Relaxed point defects in SbPAs2Ga4 (Pmn21)

Each is one defect in a periodic cell, named by the atoms that it adds and removes. Nearby atoms may have rearranged, and its site needn't be the most stable one. Unless it was free, the lattice is the bulk crystal's, which may come from another functional.

One P vacancy (As12Ga24P5Sb6, charge -3), loosely relaxed in r2SCAN+rVV10:
47
Lattice="0 6.9522 -6.6342 8.0423 0 -6.6342 -8.0423 -6.9522 -6.6342" pbc="T T T"
Ga 0.188 -0.996 -17.312
Ga 0.401 1.344 -16.633
Ga 0.102 -5.665 -14.249
Ga -2.071 -2.31 -14.16
Ga 0.144 1.406 -14.221
Ga 5.915 4.573 -14.171
Ga 3.989 1.014 -14.073
Ga -4.053 1.074 -14.026
As -1.96 -4.596 -13.339
P -3.971 -1.196 -13.284
Sb 0.064 -1.069 -13.273
As -2.008 2.294 -13.27
As 2.118 2.398 -13.162
Ga -1.557 -4.454 -10.873
Ga 3.895 -1.328 -10.894
Ga -4.022 -1.15 -10.866
Ga 4.132 5.709 -10.919
Ga -2.066 2.341 -10.795
Ga 1.888 2.441 -10.752
Ga 6.199 2.366 -10.846
Ga 0.091 -0.965 -10.603
Sb -3.788 -5.748 -10.022
As 1.922 -2.472 -9.982
As -5.963 -2.4 -9.986
As -1.97 -2.16 -9.976
Sb 4.037 1.147 -9.972
Sb -4.482 1.331 -10.048
P -0.046 1.329 -9.964
As 6.164 4.677 -10.003
As 2.079 4.739 -9.946
Ga 2.188 -2.312 -7.558
Ga 0.019 1.3 -7.597
Ga -5.904 -2.489 -7.494
Ga -2.15 -2.368 -7.504
Ga 2.205 4.614 -7.491
Ga 4.107 1.071 -7.359
P -4.05 -1.241 -6.652
P 4.069 -1.186 -6.663
As -2.041 2.286 -6.683
As 2.073 2.304 -6.68
Sb 0.017 5.773 -6.68
Sb 0.017 -1.138 -6.65
As -6.013 -4.711 -6.46
Ga 2.005 2.288 -4.211
Ga 0.011 -1.047 -4.029
As -2.032 -2.276 -3.357
P 0.06 1.226 -3.375

One P vacancy (As12Ga24P5Sb6, charge +1), loosely relaxed in r2SCAN+rVV10:
47
Lattice="0 6.9522 -6.6342 8.0423 0 -6.6342 -8.0423 -6.9522 -6.6342" pbc="T T T"
Ga 0.017 -1.233 -17.216
Ga 0.099 1.315 -14.811
Ga 0.042 -5.666 -14.194
Ga -2.124 -2.342 -14.066
Ga 5.899 4.572 -14.113
Ga 2.127 -2.398 -14.029
Ga 4.035 1.041 -13.966
Ga -4.03 1.045 -13.868
Sb 0.013 -1.017 -13.389
As -1.928 2.254 -13.422
As 1.988 2.296 -13.365
As -2.001 -4.647 -13.254
P -4.031 -1.236 -13.245
Ga -4.041 -1.268 -10.877
Ga 4.041 -1.319 -10.908
Ga -1.851 2.374 -10.919
Ga 1.84 2.364 -10.87
Ga 4.022 5.639 -10.898
Ga -2.038 -4.434 -10.818
Ga 6.17 2.316 -10.808
Ga 0.038 -0.941 -10.72
Ga 1.688 -4.628 -10.584
As 1.967 -2.258 -9.951
Sb 3.992 1.136 -9.957
Sb -4.058 1.2 -9.968
As 1.999 4.642 -9.956
Sb -4.026 -5.852 -9.88
As -5.989 -2.368 -9.866
As -1.95 -2.181 -9.947
P -0.017 1.27 -9.944
As 6.01 4.596 -9.894
Ga 0.004 1.283 -7.568
Ga -2.131 -2.366 -7.481
Ga 2.146 -2.34 -7.49
Ga 2.155 4.583 -7.482
Ga 4.019 1.034 -7.324
P -4.016 -1.238 -6.638
P 4.03 -1.226 -6.633
Sb 0.002 -1.132 -6.621
As -2.016 2.3 -6.625
As 2.028 2.304 -6.632
Sb 0.002 5.816 -6.589
As -6.063 -4.668 -6.464
Ga 1.881 2.331 -4.19
Ga 0.009 -1.041 -4.006
As -1.976 -2.316 -3.325
P 0.017 1.22 -3.291

One P vacancy (As12Ga24P5Sb6, charge -1), loosely relaxed in r2SCAN+rVV10:
47
Lattice="0 6.9522 -6.6342 8.0423 0 -6.6342 -8.0423 -6.9522 -6.6342" pbc="T T T"
Ga 0.062 -0.793 -16.851
Ga 0.09 0.95 -14.591
Ga 0.008 -5.691 -14.271
Ga -2.165 -2.421 -14.106
Ga 5.937 4.626 -14.064
Ga -3.995 1.014 -13.985
Ga 4.021 1.025 -14.033
As -1.911 2.186 -13.399
As 1.946 2.198 -13.361
As -2.043 -4.696 -13.319
P -4.025 -1.237 -13.26
Sb -0.013 -1.246 -13.168
Ga -1.398 -4.486 -10.899
Ga 4.014 -1.308 -10.909
Ga -4.052 -1.191 -10.864
Ga -1.958 2.364 -10.885
Ga 1.832 2.373 -10.863
Ga 4.053 5.707 -10.864
Ga 1.237 -4.563 -10.834
Ga 6.198 2.367 -10.806
Ga -0.015 -0.949 -10.551
Sb -3.757 -5.729 -9.991
As 1.948 -2.295 -9.957
As -2.005 -2.219 -9.969
Sb 4.002 1.156 -9.972
Sb -4.296 1.3 -10.036
As -6.02 -2.304 -9.901
P -0.053 1.315 -9.929
As 2.007 4.677 -9.941
As 6.085 4.678 -9.92
Ga -2.137 -2.439 -7.525
Ga 2.131 -2.437 -7.508
Ga -0.006 1.293 -7.549
Ga -5.888 -2.413 -7.444
Ga 2.104 4.627 -7.437
Ga 3.993 0.998 -7.339
Sb -0.009 -1.17 -6.66
As -6.033 -4.694 -6.623
P -3.991 -1.251 -6.647
P 3.982 -1.269 -6.624
As -2.043 2.313 -6.638
As 2.023 2.316 -6.631
Sb 0.002 5.891 -6.425
Ga 1.997 2.352 -4.167
Ga 0.008 -1.045 -4.04
P 0.07 1.224 -3.363
As -1.983 -2.289 -3.309

One P vacancy (As12Ga24P5Sb6, charge -2, atomic moments summing to 0.6 μB), loosely relaxed in r2SCAN+rVV10:
47
Lattice="0 6.9522 -6.6342 8.0423 0 -6.6342 -8.0423 -6.9522 -6.6342" pbc="T T T"
Ga 0.159 -0.918 -17.261
Ga 0.626 1.69 -16.752
Ga 0.085 -5.637 -14.27
Ga 0.174 1.338 -14.297
Ga -2.099 -2.311 -14.155
Ga 4.017 1.007 -14.053
Ga 5.91 4.582 -14.133
Ga -4.052 1.078 -13.998
As -1.992 -4.605 -13.368
P -3.988 -1.191 -13.279
Sb 0.056 -1.091 -13.278
As -1.973 2.269 -13.313
As 2.11 2.351 -13.17
Ga -1.573 -4.466 -10.923
Ga 3.917 -1.402 -10.902
Ga -4.029 -1.156 -10.87
Ga 4.09 5.715 -10.899
Ga -1.998 2.332 -10.821
Ga 6.195 2.363 -10.835
Ga 1.883 2.405 -10.749
Ga 0.062 -1.004 -10.61
Sb -3.805 -5.73 -10.006
As 1.891 -2.526 -9.955
As -5.987 -2.352 -9.962
As -1.992 -2.182 -9.988
Sb 4.023 1.102 -9.978
Sb -4.399 1.322 -10.036
P -0.031 1.285 -9.953
As 6.139 4.704 -9.988
As 2.051 4.712 -9.939
Ga 0.02 1.293 -7.583
Ga -5.901 -2.485 -7.479
Ga -2.145 -2.386 -7.52
Ga 2.17 -2.357 -7.523
Ga 2.183 4.626 -7.474
Ga 4.071 1.055 -7.365
P 4.039 -1.201 -6.651
Sb 0.009 -1.148 -6.655
As -2.027 2.289 -6.666
As 2.062 2.315 -6.677
Sb 0.01 5.83 -6.657
P -4.034 -1.26 -6.649
As -6.038 -4.705 -6.451
Ga 1.99 2.323 -4.217
Ga 0.011 -1.046 -4.037
P 0.064 1.235 -3.381
As -2.005 -2.296 -3.336

One As vacancy (As11Ga24P6Sb6, charge -3), loosely relaxed in r2SCAN+rVV10:
47
Lattice="0 6.9522 -6.6342 8.0423 0 -6.6342 -8.0423 -6.9522 -6.6342" pbc="T T T"
Ga 0.082 -0.992 -17.241
P 0.14 1.323 -16.669
Ga -0.038 1.332 -14.283
Ga -2.167 -2.396 -14.058
Ga 5.963 4.641 -14.112
Ga 3.942 0.915 -13.998
Ga 1.798 -2.918 -13.856
Ga -4.615 1.075 -13.699
As -1.814 -4.695 -13.315
P -4.062 -1.294 -13.257
Sb -0.031 -1.104 -13.274
As -2.198 2.183 -13.298
As 2.004 2.32 -13.268
Ga 1.965 -4.456 -11.33
Ga -4.046 -1.314 -10.867
Ga 4.014 -1.272 -10.916
Ga 4.052 5.728 -10.862
Ga -1.843 -4.614 -10.844
Ga -1.9 2.349 -10.84
Ga 1.897 2.38 -10.806
Ga 6.255 2.405 -10.815
Ga 0.023 -1.017 -10.636
Sb -4.086 1.181 -9.984
Sb 4.087 1.182 -9.983
P 0.004 1.261 -9.958
Sb -3.991 -5.773 -9.856
As -1.974 -2.302 -9.941
As 2.021 -2.274 -9.924
As 2.015 4.67 -9.943
As 6.095 4.697 -9.935
As -6.047 -2.366 -9.844
Ga -7.341 -5.32 -7.581
Ga -0.017 1.247 -7.584
Ga -2.256 -2.469 -7.469
Ga 2.151 -2.327 -7.489
Ga 2.118 4.549 -7.454
Ga 4.148 1.061 -7.337
As 2.043 2.241 -6.69
As -2.046 2.289 -6.65
P -4.237 -1.441 -6.649
Sb -0.085 -1.196 -6.641
P 4.041 -1.21 -6.619
Sb 0.084 5.992 -6.632
Ga 1.932 2.35 -4.243
Ga 0.016 -1.013 -4.013
As -1.982 -2.288 -3.324
P 0.066 1.247 -3.323

One As vacancy (As11Ga24P6Sb6, charge +1), loosely relaxed in r2SCAN+rVV10:
47
Lattice="0 6.9522 -6.6342 8.0423 0 -6.6342 -8.0423 -6.9522 -6.6342" pbc="T T T"
Ga 0.009 -1.064 -17.239
P 0.012 1.254 -16.676
Ga 0.079 1.317 -14.304
Ga 0.162 -5.519 -14.054
Ga -2.145 -2.42 -14.107
Ga -3.647 0.816 -14.058
Ga 5.924 4.626 -14.138
Ga 2.015 -2.595 -13.974
Ga 3.98 1.015 -14.012
Sb -0.036 -1.118 -13.291
As -1.943 2.34 -13.27
As 2.033 2.317 -13.272
As -2.015 -4.683 -13.224
P -4.028 -1.32 -13.212
Ga 1.811 -4.518 -11.063
Ga 4.022 -1.263 -10.916
Ga 4.008 5.65 -10.905
Ga -1.914 -4.569 -10.775
Ga -4.035 -1.318 -10.827
Ga -1.874 2.363 -10.792
Ga 1.866 2.368 -10.81
Ga 6.173 2.371 -10.787
Ga -0.022 -0.994 -10.669
Sb -4.085 1.176 -10.066
Sb -4.07 -5.804 -9.957
As 1.975 -2.286 -10.028
Sb 4.017 1.162 -9.957
As 1.994 4.651 -9.956
As -6.058 -2.351 -9.852
As -1.979 -2.278 -9.935
P 0.002 1.248 -9.945
As 6.032 4.659 -9.939
Ga 0.003 1.292 -7.575
Ga 2.141 -2.372 -7.525
Ga -2.162 -2.332 -7.485
Ga 2.142 4.571 -7.51
Ga 4.024 1.023 -7.342
P -4.114 -1.305 -6.657
P 4.018 -1.231 -6.653
Sb 0.001 -1.124 -6.617
As -2.031 2.316 -6.637
As 2.028 2.306 -6.633
Sb 0.071 5.856 -6.598
Ga 1.813 2.38 -4.19
Ga 0.008 -1.013 -3.967
As -1.993 -2.285 -3.332
P 0.011 1.252 -3.216

One As vacancy (As11Ga24P6Sb6, charge -1), loosely relaxed in r2SCAN+rVV10:
47
Lattice="0 6.9522 -6.6342 8.0423 0 -6.6342 -8.0423 -6.9522 -6.6342" pbc="T T T"
Ga -0.005 -1.039 -17.314
P 0.123 1.257 -16.725
Ga 0.049 1.304 -14.323
Ga 0.316 -5.14 -14.179
Ga 1.794 -2.808 -14.161
Ga -2.225 -2.3 -14.068
Ga 5.939 4.684 -14.122
Ga 3.981 0.911 -13.912
Ga -4.345 1.228 -13.468
Sb -0.031 -1.111 -13.307
As -2.032 2.258 -13.272
As 2.03 2.295 -13.267
As -2.025 -4.606 -13.247
P -4.099 -1.181 -13.203
Ga 2.139 -4.789 -11.205
Ga 4.021 -1.346 -10.961
Ga -1.888 -4.625 -10.765
Ga -3.994 -1.348 -10.833
Ga -1.798 2.339 -10.809
Ga 1.907 2.359 -10.799
Ga 6.209 2.393 -10.819
Ga 3.992 5.737 -10.83
Ga 0.056 -1.082 -10.677
As 2.042 -2.464 -10.081
As -6.076 -2.346 -9.975
Sb 4.068 1.115 -10.008
P 0.066 1.191 -9.951
As -1.936 -2.329 -9.93
Sb -3.915 1.085 -9.877
As 1.997 4.647 -9.93
As 6.028 4.682 -9.934
Sb -4.086 -5.754 -9.714
Ga 2.165 -2.397 -7.557
Ga 0.002 1.273 -7.58
Ga -2.191 -2.405 -7.458
Ga 4.055 1.057 -7.374
Ga 2.098 4.633 -7.45
P -4.228 -1.468 -6.693
As 2.03 2.312 -6.687
Sb 0.055 6.079 -6.68
Sb -0.012 -1.163 -6.647
P 4.001 -1.192 -6.626
As -2.024 2.329 -6.647
Ga 1.896 2.337 -4.248
Ga 0.02 -1.014 -3.992
As -1.97 -2.298 -3.335
P 0.027 1.269 -3.303

One As vacancy (As11Ga24P6Sb6, charge -2, atomic moments summing to 0.6 μB), loosely relaxed in r2SCAN+rVV10:
47
Lattice="0 6.9522 -6.6342 8.0423 0 -6.6342 -8.0423 -6.9522 -6.6342" pbc="T T T"
Ga 0.029 -1.017 -17.277
P 0.106 1.274 -16.666
Ga 0.007 1.308 -14.28
Ga 0.448 -5.188 -14.182
Ga 1.805 -2.852 -14.077
Ga -2.193 -2.338 -14.067
Ga 5.964 4.677 -14.121
Ga 3.975 0.913 -13.956
Ga -4.475 1.189 -13.58
As -1.939 -4.638 -13.271
Sb -0.019 -1.121 -13.279
As -2.099 2.221 -13.277
As 2.027 2.303 -13.264
P -4.072 -1.224 -13.237
Ga 2.011 -4.653 -11.273
Ga -4.013 -1.32 -10.859
Ga 4.012 -1.319 -10.938
Ga -1.875 -4.623 -10.792
Ga -1.853 2.336 -10.819
Ga 1.896 2.365 -10.804
Ga 6.231 2.391 -10.82
Ga 4.022 5.728 -10.847
Ga 0.04 -1.062 -10.646
As 2.029 -2.381 -9.998
Sb 4.07 1.142 -9.998
P 0.032 1.217 -9.955
As -6.059 -2.356 -9.936
As -1.961 -2.317 -9.93
Sb -4.013 1.136 -9.928
As 2.006 4.655 -9.938
As 6.059 4.68 -9.939
Sb -4.04 -5.771 -9.792
Ga 0.001 1.262 -7.584
Ga -2.209 -2.44 -7.457
Ga 2.167 -2.367 -7.523
Ga 2.123 4.598 -7.455
Ga 4.098 1.055 -7.358
P -4.226 -1.465 -6.673
As -2.021 2.319 -6.653
As 2.041 2.283 -6.693
Sb 0.094 6.058 -6.659
Sb -0.037 -1.175 -6.639
P 4.028 -1.203 -6.62
Ga 1.916 2.336 -4.249
Ga 0.018 -1.014 -3.998
As -1.974 -2.295 -3.332
P 0.047 1.259 -3.309

One As vacancy (As11Ga24P6Sb6, charge -4, atomic moments summing to 0.6 μB), loosely relaxed in r2SCAN+rVV10:
47
Lattice="0 6.9522 -6.6342 8.0423 0 -6.6342 -8.0423 -6.9522 -6.6342" pbc="T T T"
Ga 0.051 -1.01 -17.261
P 0.087 1.275 -16.611
Ga -0.057 1.268 -14.237
Ga 5.965 4.637 -14.11
Ga -2.155 -2.411 -14.043
Ga 3.995 0.956 -14.006
Ga -4.616 1.187 -13.697
As -1.856 -4.717 -13.297
P -4.04 -1.237 -13.29
Sb 0.041 -1.189 -13.291
As -2.165 2.217 -13.295
As 2.01 2.301 -13.275
Ga 1.842 -4.53 -11.409
Ga -4.056 -1.288 -10.904
Ga 4.006 -1.265 -10.914
Ga 4.046 5.721 -10.859
Ga -1.859 -4.622 -10.825
Ga -1.921 2.353 -10.839
Ga 1.889 2.379 -10.818
Ga 6.252 2.382 -10.804
Ga 0.018 -1.033 -10.661
As 2.007 -2.311 -9.959
Sb -4.126 1.205 -10
Sb 4.068 1.179 -9.96
P -0.008 1.255 -9.973
Sb -4.009 -5.772 -9.855
As -6.042 -2.341 -9.889
As -1.989 -2.293 -9.95
As 2.003 4.67 -9.943
As 6.078 4.671 -9.927
Ga -0.015 1.256 -7.596
Ga -2.218 -2.434 -7.471
Ga 2.153 -2.355 -7.516
Ga -7.356 -5.31 -7.442
Ga 2.135 4.566 -7.446
Ga -6.033 -2.965 -7.266
Ga 4.115 1.051 -7.308
As 2.028 2.25 -6.684
P -4.144 -1.334 -6.646
Sb -0.047 -1.184 -6.646
P 4.03 -1.232 -6.622
As -2.027 2.303 -6.647
Sb 0.06 5.967 -6.647
Ga 1.91 2.356 -4.228
Ga 0.012 -0.984 -4.009
As -1.984 -2.278 -3.325
P 0.059 1.258 -3.273

One Sb vacancy (As12Ga24P6Sb5, charge +3), relaxed in r2SCAN+rVV10:
47
Lattice="0 6.9522 -6.6342 8.0423 0 -6.6342 -8.0423 -6.9522 -6.6342" pbc="T T T"
Ga -0.01 -1.018 -17.222
P -0.003 1.27 -16.598
Ga 0.015 -5.708 -14.269
Ga -2.486 -2.595 -14.283
Ga 0.004 1.714 -14.322
Ga 5.91 4.574 -14.12
Ga -4.012 0.994 -14.032
Ga 4.054 1.036 -14.006
As -1.98 -4.696 -13.266
P -4.019 -1.229 -13.25
As -2.064 2.279 -13.245
As 2.062 2.263 -13.23
Ga -4.038 -1.255 -10.889
Ga 4.057 -1.267 -10.863
Ga 3.99 5.677 -10.922
Ga -1.895 -4.582 -10.818
Ga 1.881 -4.587 -10.828
Ga 6.169 2.344 -10.833
Ga -1.895 2.392 -10.791
Ga 1.907 2.389 -10.776
Ga 0.015 -1.019 -10.176
Sb -4.033 -5.795 -9.994
As -6.056 -2.307 -9.967
As -2.022 -2.298 -9.975
As 2.044 -2.319 -9.973
Sb -4.028 1.166 -9.975
Sb 4.036 1.158 -9.952
P 0.004 1.281 -9.986
As 6.036 4.646 -9.987
As 1.995 4.672 -9.948
Ga -5.539 -2.583 -7.633
Ga 0.006 1.289 -7.586
Ga -2.143 -2.373 -7.491
Ga 2.155 -2.394 -7.485
Ga 2.129 4.572 -7.495
Ga 4.013 1.013 -7.335
P 4.02 -1.242 -6.651
As 2.029 2.296 -6.65
As -6.027 -4.703 -6.639
P -4.023 -1.198 -6.608
Sb 0 -1.154 -6.638
As -2.019 2.296 -6.65
Sb 0.003 5.81 -6.592
Ga 1.852 2.348 -4.204
Ga -0.001 -1.038 -4.005
As -1.975 -2.292 -3.305
P -0.002 1.226 -3.346

One Sb vacancy (As12Ga24P6Sb5, charge -3), relaxed in r2SCAN+rVV10:
47
Lattice="0 6.9522 -6.6342 8.0423 0 -6.6342 -8.0423 -6.9522 -6.6342" pbc="T T T"
Ga 0.049 -1.065 -17.362
P -0.012 1.127 -16.46
Ga -0.01 -5.686 -14.17
Ga -1.412 -1.887 -14.091
Ga 5.896 4.55 -14.133
Ga -0.319 0.637 -13.948
Ga -4.071 1.031 -13.879
Ga 3.928 0.953 -13.926
Ga 1.477 -2.255 -13.819
As -1.911 -4.435 -13.262
P -3.807 -1.239 -13.287
As 1.826 2.109 -13.295
As -2.063 2.309 -13.285
Ga 0.116 -0.924 -11.282
Ga -4.001 -1.334 -10.907
Ga 3.995 -1.325 -10.925
Ga 4.098 5.709 -10.91
Ga -1.798 -4.583 -10.772
Ga -1.865 2.383 -10.818
Ga 1.876 2.38 -10.841
Ga 6.177 2.378 -10.804
Ga 1.84 -4.644 -10.733
As -1.87 -2.237 -10.052
As 1.937 -2.289 -9.988
Sb 4.025 1.146 -9.962
P 0.023 1.249 -9.982
As 2.064 4.679 -9.985
Sb -4.001 -5.757 -9.932
As -6.041 -2.276 -9.85
Sb -3.994 1.128 -9.934
As 6.101 4.668 -9.948
Ga -2.243 -2.351 -7.573
Ga 0.008 1.297 -7.622
Ga 2.084 -2.457 -7.531
Ga 2.318 4.608 -7.516
Ga 4.107 1.115 -7.315
P -4.242 -1.323 -6.667
P 4.011 -1.233 -6.659
Sb -0.05 -1.144 -6.651
Sb 0.053 5.752 -6.701
As -6.067 -4.671 -6.58
As -2.076 2.251 -6.641
As 2.039 2.322 -6.637
Ga 1.887 2.43 -4.152
Ga 0.034 -1.016 -4.02
As -1.981 -2.273 -3.33
P 0.019 1.247 -3.305

One Sb vacancy (As12Ga24P6Sb5, charge +1), loosely relaxed in r2SCAN+rVV10:
47
Lattice="0 6.9522 -6.6342 8.0423 0 -6.6342 -8.0423 -6.9522 -6.6342" pbc="T T T"
Ga -0.017 -1.003 -17.244
P -0.007 1.169 -16.382
Ga 0.021 -5.69 -14.248
Ga -2.336 -2.487 -14.159
Ga 5.901 4.594 -14.116
Ga 4.019 1.064 -13.963
Ga -4.014 1.048 -13.944
Ga -0.013 0.975 -13.886
As -2.012 2.303 -13.28
As 1.997 2.286 -13.278
As -1.951 -4.679 -13.205
P -4.041 -1.216 -13.227
Ga -0.009 -0.876 -11.089
Ga 4.022 -1.293 -10.89
Ga 4.004 5.694 -10.908
Ga -4.029 -1.293 -10.85
Ga -1.879 2.419 -10.825
Ga 1.898 2.423 -10.821
Ga 6.155 2.353 -10.813
Ga -1.83 -4.599 -10.715
Ga 1.839 -4.614 -10.688
As -1.907 -2.233 -10.092
As 1.919 -2.246 -10.089
Sb -3.997 1.165 -9.951
Sb 4.011 1.159 -9.954
P 0.013 1.267 -10.029
Sb -4.021 -5.785 -9.942
As -6.077 -2.31 -9.924
As 1.999 4.694 -9.946
As 6.044 4.65 -9.933
Ga -5.613 -2.542 -7.55
Ga -2.075 -2.356 -7.606
Ga 2.082 -2.353 -7.583
Ga 0.007 1.275 -7.634
Ga 2.138 4.583 -7.501
Ga 4.027 1.039 -7.331
P 3.987 -1.24 -6.66
P -3.959 -1.207 -6.644
Sb -0.012 -1.124 -6.632
As -2.011 2.312 -6.647
As 2.025 2.311 -6.648
Sb 0.009 5.818 -6.602
As -6.062 -4.699 -6.547
Ga 1.872 2.356 -4.188
Ga -0.011 -1.025 -4.006
As -1.995 -2.274 -3.304
P 0 1.241 -3.334

One Sb vacancy (As12Ga24P6Sb5, charge -1), relaxed in r2SCAN+rVV10:
47
Lattice="0 6.9522 -6.6342 8.0423 0 -6.6342 -8.0423 -6.9522 -6.6342" pbc="T T T"
Ga 0.016 -1.079 -17.359
P -0.049 1.14 -16.562
Ga -0.058 -5.609 -14.185
Ga -0.353 0.678 -14.196
Ga -1.87 -1.785 -14.097
Ga 5.912 4.574 -14.126
Ga 3.998 1.011 -13.923
Ga -4.136 1.131 -13.905
Ga 1.805 -2.107 -13.569
As -1.971 -4.366 -13.301
As 1.828 2.06 -13.349
As -2.048 2.286 -13.321
P -4.053 -1.147 -13.227
Ga 0.299 -1.187 -11.145
Ga 4.121 -1.339 -10.876
Ga -1.815 2.32 -10.861
Ga 1.892 2.318 -10.901
Ga 4.056 5.694 -10.919
Ga -1.87 -4.596 -10.831
Ga -4.055 -1.307 -10.822
Ga 6.174 2.362 -10.799
Ga 1.874 -4.686 -10.716
As -1.876 -2.261 -10.117
P 0.066 1.091 -10.11
Sb 4.033 1.131 -9.963
As 2.042 4.621 -10.017
As 6.065 4.672 -9.954
Sb -4.046 -5.771 -9.939
As 2.094 -2.38 -9.92
Sb -3.957 1.137 -9.926
As -6.119 -2.237 -9.693
Ga 0.024 1.228 -7.674
Ga -2.119 -2.377 -7.623
Ga 2.204 4.601 -7.557
Ga 2.112 -2.475 -7.465
Ga 4.057 1.149 -7.321
P 4.023 -1.209 -6.662
As -2.013 2.282 -6.654
Sb 0.027 5.825 -6.696
As -6.134 -4.572 -6.551
P -4.013 -1.258 -6.625
Sb -0.009 -1.167 -6.644
As 1.996 2.347 -6.622
Ga 1.851 2.457 -4.09
Ga 0.043 -1.032 -4.01
As -1.901 -2.349 -3.316
P 0.007 1.235 -3.302

One Sb vacancy (As12Ga24P6Sb5, charge +2, atomic moments summing to 0.4 μB), relaxed in r2SCAN+rVV10:
47
Lattice="0 6.9522 -6.6342 8.0423 0 -6.6342 -8.0423 -6.9522 -6.6342" pbc="T T T"
Ga -0.03 -1.034 -17.265
P -0.007 1.228 -16.574
Ga -0.013 1.449 -14.252
Ga 0.007 -5.69 -14.25
Ga -2.24 -2.42 -14.17
Ga 5.906 4.582 -14.127
Ga -4.031 1.013 -13.992
Ga 4.043 1.052 -13.987
As -1.973 -4.641 -13.261
P -4.017 -1.232 -13.253
As -2.051 2.283 -13.27
As 2.024 2.262 -13.26
Ga -4.048 -1.261 -10.894
Ga 4.051 -1.276 -10.882
Ga 4.002 5.675 -10.909
Ga -1.884 -4.604 -10.809
Ga 1.868 -4.606 -10.806
Ga -1.893 2.381 -10.816
Ga 1.897 2.374 -10.805
Ga 6.165 2.355 -10.814
Ga -0.001 -1.036 -10.341
Sb -4.033 -5.798 -9.97
As -6.072 -2.299 -9.965
As -2.023 -2.307 -9.992
As 2.028 -2.319 -9.988
Sb -4.021 1.161 -9.964
Sb 4.028 1.152 -9.952
P 0 1.255 -10
As 1.997 4.655 -9.96
As 6.039 4.649 -9.95
Ga -5.653 -2.508 -7.596
Ga 0.008 1.281 -7.592
Ga -2.141 -2.366 -7.514
Ga 2.142 -2.38 -7.498
Ga 2.154 4.572 -7.511
Ga 4.03 1.04 -7.327
As -6.045 -4.673 -6.623
P -4.016 -1.193 -6.624
P 4.018 -1.23 -6.646
Sb -0.005 -1.15 -6.633
As -2.016 2.307 -6.643
As 2.028 2.303 -6.648
Sb 0.013 5.808 -6.625
Ga 1.859 2.353 -4.193
Ga 0 -1.037 -4.005
As -1.978 -2.301 -3.315
P -0.002 1.228 -3.337

One Sb vacancy (As12Ga24P6Sb5, charge -2, atomic moments summing to 0.6 μB), relaxed in r2SCAN+rVV10:
47
Lattice="0 6.9522 -6.6342 8.0423 0 -6.6342 -8.0423 -6.9522 -6.6342" pbc="T T T"
Ga 0.037 -1.086 -17.37
P -0.025 1.133 -16.549
Ga -0.018 -5.624 -14.181
Ga -0.32 0.668 -14.157
Ga -1.718 -1.763 -14.065
Ga 5.907 4.569 -14.131
Ga 3.986 0.98 -13.918
Ga -4.116 1.104 -13.893
Ga 1.675 -2.093 -13.7
As -1.923 -4.367 -13.285
P -3.974 -1.171 -13.251
As 1.831 2.059 -13.319
As -2.037 2.269 -13.293
Ga 0.164 -1.1 -11.21
Ga -4.037 -1.329 -10.858
Ga 4.051 -1.34 -10.888
Ga 1.876 2.321 -10.866
Ga 4.077 5.689 -10.908
Ga -1.848 -4.589 -10.805
Ga -1.837 2.335 -10.828
Ga 6.18 2.37 -10.793
Ga 1.871 -4.655 -10.737
As -1.898 -2.265 -10.05
P 0.038 1.146 -10.036
Sb 4.037 1.133 -9.959
As 2.047 4.63 -10.009
Sb -4.029 -5.775 -9.937
As 2.004 -2.334 -9.949
Sb -3.979 1.124 -9.925
As 6.088 4.67 -9.936
As -6.076 -2.27 -9.791
Ga -2.168 -2.386 -7.574
Ga 0.014 1.254 -7.644
Ga 2.104 -2.478 -7.499
Ga 2.243 4.595 -7.544
Ga 4.092 1.143 -7.318
P 4.023 -1.217 -6.655
Sb 0.038 5.805 -6.708
As -6.097 -4.573 -6.575
P -4.082 -1.286 -6.629
Sb -0.016 -1.164 -6.643
As -2.035 2.279 -6.64
As 2.02 2.327 -6.635
Ga 1.871 2.435 -4.135
Ga 0.036 -1.033 -4.015
As -1.944 -2.321 -3.324
P 0.018 1.236 -3.306

One Sb vacancy (As12Ga24P6Sb5, charge -4, atomic moments summing to 0.6 μB), loosely relaxed in r2SCAN+rVV10:
47
Lattice="0 6.9522 -6.6342 8.0423 0 -6.6342 -8.0423 -6.9522 -6.6342" pbc="T T T"
Ga 0.02 -1.063 -17.353
P 0.002 1.165 -16.531
Ga -0.01 -5.663 -14.153
Ga 5.899 4.56 -14.14
Ga -0.183 0.649 -14.043
Ga -4.083 1.031 -13.875
Ga 3.974 0.988 -13.925
Ga 1.503 -2.118 -13.845
Ga -1.29 -1.832 -13.838
As -1.97 -4.478 -13.271
P -3.837 -1.236 -13.283
As 1.884 2.146 -13.295
As -2.032 2.264 -13.298
Ga -0.008 -1.033 -11.362
Ga -4.025 -1.332 -10.911
Ga 3.979 -1.3 -10.922
Ga 4.111 5.659 -10.894
Ga -1.841 -4.606 -10.793
Ga 1.847 -4.609 -10.788
Ga -1.869 2.37 -10.836
Ga 1.862 2.359 -10.837
Ga 6.186 2.424 -10.783
As -1.932 -2.277 -9.998
As 1.909 -2.265 -10.01
P 0.005 1.205 -10.017
Sb 4.031 1.159 -9.951
As 2.048 4.66 -9.973
Sb -4.025 -5.797 -9.932
As -6.052 -2.273 -9.873
Sb -4.007 1.139 -9.937
As 6.105 4.684 -9.842
Ga 2.092 -2.465 -7.553
Ga 0.012 1.273 -7.648
Ga -2.256 -2.392 -7.54
Ga 2.303 4.596 -7.496
Ga 4.107 1.058 -7.297
P -4.179 -1.276 -6.658
P 3.997 -1.27 -6.651
Sb -0.047 -1.164 -6.658
Sb 0.05 5.761 -6.698
As -6.058 -4.582 -6.627
As -2.037 2.271 -6.639
As 2.038 2.291 -6.647
Ga 1.882 2.421 -4.158
Ga 0.027 -1.018 -4.025
As -1.995 -2.278 -3.341
P 0.013 1.246 -3.299
